Relaxed surfaces of IrTe2 (P-3m1)

Miller indices refer to the conventional cell with roughly a = 3.9 Å, c = 5.5 Å. A slab's termination, or an adsorbate's site, needn't be the most stable one. Unless it was free, the lattice is the bulk crystal's, which may come from another functional.

A (0001) slab with CH3 added as an adsorbate (CH3Ir6Te12), relaxed in r2SCAN with the first 9 atoms held:
22
Lattice="0 6.8284 0 -5.9135 3.4142 0 0 0 22.477" pbc="T T F"
Te -1.971 1.138 5.839
Te -3.942 4.552 5.839
Te 0 4.552 5.839
Ir 0 0 7.239
Ir -1.971 3.414 7.239
Ir -3.942 6.828 7.239
Te -3.942 2.276 8.61
Te 0 2.276 8.61
Te -1.971 5.69 8.61
Te -1.961 1.133 11.441
Te -0.009 4.546 11.441
Te -3.943 4.563 11.441
Ir -1.929 3.44 12.841
Ir -3.941 6.779 12.841
Ir -0.044 6.852 12.841
Te -3.942 2.276 14.029
Te 0 2.276 14.259
Te -1.971 5.69 14.261
C -3.942 2.276 16.192
H -3.014 1.818 16.524
H -4.01 3.309 16.524
H -4.803 8.53 16.524
